Relaxed surfaces of LaTiBi3 (Pbcm)

Miller indices refer to the conventional cell with roughly a = 13.8 Å, b = 6.6 Å, c = 6.4 Å. A slab's termination, or an adsorbate's site, needn't be the most stable one. Unless it was free, the lattice is the bulk crystal's, which may come from another functional.

A (010) slab (24 Bi, 8 La and 8 Ti atoms), relaxed in r2SCAN+rVV10:
40
Lattice="6.359 0 0 0 13.7705 0 0 0 28.7669" pbc="T T F"
Bi 3.398 0.4 8.198
Bi 4.69 8.211 8.416
Bi 4.746 3.021 9.017
Ti 4.21 5.733 9.428
Bi 1.534 10.121 9.597
La 4.71 11.224 9.602
La 1.525 2.686 9.749
Bi 1.45 5.999 9.699
Ti 3.074 8.077 10.867
Ti 6.326 8.107 10.899
Bi 3.084 13.746 11.174
Bi 6.298 13.751 11.185
Bi 4.683 5.944 12.085
Bi 4.724 9.893 12.626
La 4.687 2.617 12.669
La 1.558 11.074 12.825
Bi 1.512 3.791 12.891
Bi 1.534 7.723 13.245
Bi 6.318 0.005 14.253
Ti 3.097 5.646 14.412
Ti 6.277 5.646 14.355
Bi 3.138 0.005 14.514
Bi 4.714 7.723 15.522
Bi 4.691 3.791 15.876
La 4.738 11.074 15.942
La 1.507 2.617 16.098
Bi 1.544 9.893 16.141
Bi 1.503 5.944 16.682
Bi 6.264 13.746 17.593
Bi 3.118 13.751 17.582
Ti 3.147 8.107 17.868
Ti 6.253 8.077 17.9
La 4.704 2.686 19.018
Bi 4.629 5.999 19.068
Bi 4.714 10.121 19.169
La 1.53 11.224 19.165
Ti 1.031 5.733 19.339
Bi 1.567 3.021 19.75
Bi 1.51 8.211 20.351
Bi 0.218 0.4 20.569

A (010) slab (24 Bi, 8 La and 8 Ti atoms), relaxed in r2SCAN+rVV10:
40
Lattice="6.359 0 0 0 13.7705 0 0 0 30.14" pbc="T T F"
Bi 4.769 5.489 7.786
Bi 1.59 3.93 8.658
La 4.769 2.444 8.766
Ti 3.284 5.623 10.202
Ti 6.254 5.623 10.202
Bi 0.056 13.729 10.222
Bi 3.123 13.729 10.222
Bi 4.769 7.982 10.919
Bi 4.769 3.763 11.807
La 4.769 11.183 11.767
La 1.59 2.594 11.879
Bi 1.59 10.053 11.983
Bi 1.59 5.996 12.379
Ti 0.009 8.144 13.342
Ti 3.171 8.144 13.342
Bi 3.19 13.744 13.412
Bi 6.348 13.744 13.412
Bi 4.769 5.999 14.429
La 4.769 2.613 15.016
Bi 4.769 9.934 14.993
Bi 1.59 3.837 15.147
La 1.59 11.158 15.124
Bi 1.59 7.772 15.711
Bi 0.011 0.026 16.728
Bi 3.169 0.026 16.728
Ti 3.188 5.626 16.798
Ti 6.35 5.626 16.798
Bi 4.769 7.774 17.761
Bi 4.769 3.717 18.157
Bi 1.59 10.008 18.333
La 4.769 11.177 18.261
La 1.59 2.587 18.373
Bi 1.59 5.789 19.221
Bi 3.236 0.042 19.918
Bi 6.303 0.042 19.918
Ti 0.105 8.147 19.938
Ti 3.075 8.147 19.938
La 1.59 11.326 21.374
Bi 4.769 9.841 21.482
Bi 1.59 8.282 22.354

A (110) slab (24 Bi, 8 La and 8 Ti atoms), relaxed in r2SCAN+rVV10:
40
Lattice="6.359 0 0 0 15.2547 0 0 0 27.9028" pbc="T T F"
Bi 4.769 4.865 7.856
Bi 1.59 3.69 9.4
La 4.769 11.647 9.365
Bi 0.039 14.585 9.563
Bi 3.14 14.585 9.563
Bi 4.769 8.365 9.707
Bi 1.59 10.628 9.82
La 4.769 2.321 9.904
Ti 3.287 5.865 10.027
Ti 6.251 5.865 10.027
Bi 1.59 7.126 11.83
Ti 0.006 9.468 11.884
Ti 3.173 9.468 11.884
La 1.59 12.964 12.226
Bi 4.769 4.827 12.26
Bi 3.187 0.72 12.446
Bi 6.352 0.72 12.446
Bi 4.769 11.794 12.654
La 1.59 3.821 12.838
Bi 4.769 7.946 13.724
Bi 1.59 10.133 14.179
La 4.769 14.258 15.065
Bi 1.59 6.285 15.249
Bi 0.007 2.104 15.457
Bi 3.172 2.104 15.457
Bi 1.59 13.252 15.642
La 4.769 5.115 15.676
Ti 3.186 8.611 16.019
Ti 6.353 8.611 16.019
Bi 4.769 10.953 16.073
Ti 0.108 12.213 17.876
Ti 3.072 12.213 17.876
La 1.59 0.503 17.999
Bi 4.769 7.45 18.083
Bi 1.59 9.713 18.196
Bi 3.219 3.493 18.34
Bi 6.32 3.493 18.34
La 1.59 6.432 18.537
Bi 4.769 14.389 18.503
Bi 1.59 13.214 20.047

A (100) slab (24 Bi, 8 La and 8 Ti atoms), relaxed in r2SCAN+rVV10:
40
Lattice="6.359 0 0 0 13.1269 0 0 0 29.3399" pbc="T T F"
Bi 5.932 5.615 8.338
Bi 5.977 12.063 8.29
Bi 1.748 3.452 8.655
Bi 1.808 9.976 8.705
La 1.841 0.109 10.325
La 4.99 3.255 10.352
La 1.84 6.702 10.377
La 5.004 9.802 10.402
Bi 5.05 6.52 11.435
Bi 5.053 13.069 11.403
Bi 1.849 3.384 11.68
Bi 1.862 9.938 11.745
Ti 0.226 5.021 13.433
Ti 3.492 5.025 13.469
Ti 0.2 11.605 13.452
Ti 3.532 11.614 13.477
Bi 5.038 2.657 13.614
Bi 1.86 0.715 13.665
Bi 5.053 9.224 13.689
Bi 1.86 7.292 13.767
Bi 1.852 4.009 15.561
Bi 5.052 6.009 15.596
Bi 1.875 10.597 15.582
Bi 5.045 12.477 15.713
Ti 0.249 1.717 15.77
Ti 3.452 1.711 15.765
Ti 0.24 8.336 15.92
Ti 3.49 8.337 15.884
Bi 1.863 0.128 17.54
Bi 5.019 3.3 17.551
Bi 1.86 6.622 17.633
Bi 5.09 9.811 17.956
La 5.057 0.143 18.996
La 4.992 6.446 19.026
La 1.891 9.986 19.003
La 1.799 3.335 19.075
Bi 4.968 3.283 20.516
Bi 1.882 13.12 20.493
Bi 1.825 6.798 20.681
Bi 5.977 8.82 21.04

A (210) slab (36 Bi, 12 La and 12 Ti atoms), relaxed in r2SCAN+rVV10:
60
Lattice="6.359 0 0 0 19.0248 0 0 0 29.5608" pbc="T T F"
Bi 4.769 3.347 7.946
Bi 1.59 9.991 8.026
La 1.59 18.811 8.539
Bi 4.769 7.457 8.627
Bi 0.026 15.86 8.786
Bi 3.153 15.86 8.786
Ti 3.298 5.155 9.571
Ti 6.24 5.155 9.571
La 1.59 12.816 9.674
Bi 1.59 2.856 9.828
Ti 0.009 9.25 10.197
Ti 3.17 9.25 10.197
Bi 4.769 11.722 10.27
La 4.769 1.911 10.86
Bi 1.59 6.962 10.857
Bi 0.002 17.867 11.262
Bi 3.178 17.867 11.262
La 4.769 14.886 11.798
Bi 4.769 5.002 12.066
Bi 1.59 10.612 12.198
Bi 4.769 8.397 12.47
Bi 1.59 14.151 12.762
La 1.59 4.217 12.959
Bi 4.769 11.99 13.564
Bi 0.025 1.13 13.663
Bi 3.155 1.13 13.663
La 1.59 17.164 14.321
Ti 0.011 9.76 14.424
Ti 3.168 9.76 14.424
Bi 1.59 7.337 14.569
Bi 4.769 16.216 14.991
Ti 3.191 13.794 15.136
Ti 6.348 13.794 15.136
La 4.769 6.389 15.24
Bi 3.204 3.399 15.898
Bi 6.334 3.399 15.898
Bi 1.59 11.563 15.997
La 4.769 0.312 16.602
Bi 4.769 9.402 16.799
Bi 1.59 15.157 17.091
Bi 4.769 12.942 17.362
Bi 1.59 18.552 17.494
La 1.59 8.667 17.763
Bi 3.181 5.687 18.299
Bi 6.357 5.687 18.299
La 1.59 2.618 18.701
Bi 4.769 16.592 18.704
Bi 1.59 11.832 19.291
Ti 3.189 14.303 19.364
Ti 6.35 14.303 19.364
Bi 4.769 1.673 19.732
La 4.769 10.738 19.887
Ti 0.119 18.399 19.99
Ti 3.061 18.399 19.99
Bi 3.206 7.694 20.774
Bi 6.333 7.694 20.774
Bi 1.59 16.096 20.934
La 4.769 4.742 21.022
Bi 4.769 13.562 21.535
Bi 1.59 1.182 21.615
